Relaxed surfaces of La3Cu4Ge4 (Immm)

Miller indices refer to the conventional cell with roughly a = 4.3 Å, b = 6.7 Å, c = 14.3 Å. A slab's termination, or an adsorbate's site, needn't be the most stable one. Unless it was free, the lattice is the bulk crystal's, which may come from another functional.

A (121) slab (12 Cu, 12 Ge and 9 La atoms), relaxed in RPBE with the first 11 atoms held:
33
Lattice="8.4274 0 0 -3.224 10.0288 0 0 0 22.6161" pbc="T T F"
Cu 6.406 2.171 10.508
Ge 6.833 4.811 10.726
La 2.055 9.282 10.945
Ge 2.668 6.088 10.962
Cu 0.199 6.742 11.231
La 1.185 3.369 11.308
Cu -1.052 10.024 11.385
Ge 8.129 0.649 11.654
La 5.518 7.485 11.671
Ge 3.965 1.926 11.89
Cu 4.392 4.567 12.109
Cu 1.925 9.03 8.141
Ge 5.598 1.402 8.245
Ge 1.566 2.866 8.24
La 0.74 5.875 8.368
La 0.014 0.058 8.517
Cu -0.844 3.097 8.614
Ge 3.62 7.243 8.774
La 4.319 4.099 8.942
Cu 6.123 6.88 8.874
Cu 3.147 1.135 9.219
Ge -0.485 8.55 9.294
Ge -0.368 8.216 13.322
Cu -0.777 5.602 13.398
La 6.479 2.638 13.674
Cu 1.451 9.886 13.742
Ge 3.954 9.523 13.842
Cu 3.214 3.64 14.002
La 2.357 6.68 14.099
La 1.63 0.862 14.249
Ge 0.805 3.872 14.376
Ge 5.199 5.336 14.372
Cu 5.648 7.736 14.475

A (121) slab with H added as an adsorbate (12 Cu, 12 Ge, 1 H and 9 La atoms), relaxed in RPBE with the first 18 atoms held:
34
Lattice="8.4274 0 0 -3.224 10.0288 0 0 0 22.6161" pbc="T T F"
Cu 1.925 9.03 6.891
Ge 5.598 1.402 6.995
Ge 1.566 2.866 6.99
La 0.74 5.875 7.118
La 0.014 0.058 7.267
Cu -0.844 3.097 7.364
Ge 3.62 7.243 7.524
Cu 6.123 6.88 7.624
La 4.319 4.099 7.692
Cu 3.147 1.135 7.969
Ge -0.485 8.55 8.044
Cu 6.406 2.171 9.258
Ge 6.833 4.811 9.476
Ge 2.668 6.088 9.712
La 2.055 9.282 9.695
Cu 0.199 6.742 9.981
La 1.185 3.369 10.058
Cu -1.052 10.024 10.135
La 5.485 7.515 10.34
Ge 3.999 2.01 10.38
Ge 8.125 0.632 10.463
Cu 4.485 4.522 10.663
Ge -0.323 8.213 12.015
Cu -0.807 5.559 12.109
La 6.349 2.493 12.507
Cu 3.201 3.754 12.639
Ge 4.002 9.439 12.595
La 2.351 6.685 12.822
Cu 1.487 9.787 12.811
La 1.752 0.876 13.004
Ge 5.205 5.31 12.982
Ge 0.777 3.843 13.092
Cu 5.772 7.69 13.134
H 4.258 1.163 13.551

A (121) slab with H added as an adsorbate (12 Cu, 12 Ge, 1 H and 9 La atoms), relaxed in RPBE with the first 18 atoms held:
34
Lattice="8.4274 0 0 -3.224 10.0288 0 0 0 22.6161" pbc="T T F"
Cu 1.925 9.03 6.891
Ge 5.598 1.402 6.995
Ge 1.566 2.866 6.99
La 0.74 5.875 7.118
La 0.014 0.058 7.267
Cu -0.844 3.097 7.364
Ge 3.62 7.243 7.524
Cu 6.123 6.88 7.624
La 4.319 4.099 7.692
Cu 3.147 1.135 7.969
Ge -0.485 8.55 8.044
Cu 6.406 2.171 9.258
Ge 6.833 4.811 9.476
Ge 2.668 6.088 9.712
La 2.055 9.282 9.695
Cu 0.199 6.742 9.981
La 1.185 3.369 10.058
Cu -1.052 10.024 10.135
La 5.482 7.511 10.346
Ge 3.999 1.999 10.372
Ge 8.123 0.624 10.455
Cu 4.37 4.507 10.722
Ge -0.362 8.188 12.04
Cu -0.776 5.561 12.128
La 6.382 2.549 12.48
Ge 4.029 9.497 12.657
Cu 1.556 9.609 12.658
La 2.384 6.584 12.812
Cu 3.352 3.538 12.871
La 1.762 0.889 13.003
Ge 5.227 5.335 12.954
Ge 0.84 3.849 13.066
Cu 5.742 7.709 13.153
H 3.974 2.096 13.47

A (121) slab (12 Cu, 12 Ge and 9 La atoms), relaxed in RPBE with the first 18 atoms held:
33
Lattice="8.4274 0 0 -3.224 10.0288 0 0 0 22.6161" pbc="T T F"
Cu 1.925 9.03 6.891
Ge 5.598 1.402 6.995
Ge 1.566 2.866 6.99
La 0.74 5.875 7.118
La 0.014 0.058 7.267
Cu -0.844 3.097 7.364
Ge 3.62 7.243 7.524
Cu 6.123 6.88 7.624
La 4.319 4.099 7.692
Cu 3.147 1.135 7.969
Ge -0.485 8.55 8.044
Cu 6.406 2.171 9.258
Ge 6.833 4.811 9.476
Ge 2.668 6.088 9.712
La 2.055 9.282 9.695
Cu 0.199 6.742 9.981
La 1.185 3.369 10.058
Cu -1.052 10.024 10.135
La 5.47 7.513 10.352
Ge 8.125 0.633 10.461
Cu 4.527 4.541 10.672
Ge 3.919 1.902 10.796
Ge -0.378 8.22 12.046
Cu -0.804 5.627 12.158
La 6.5 2.634 12.456
Cu 1.439 9.901 12.488
Cu 3.247 3.682 12.624
Ge 3.949 9.49 12.614
La 2.34 6.699 12.849
La 1.637 0.866 13.015
Ge 5.168 5.331 13.032
Ge 0.831 3.903 13.102
Cu 5.702 7.711 13.161
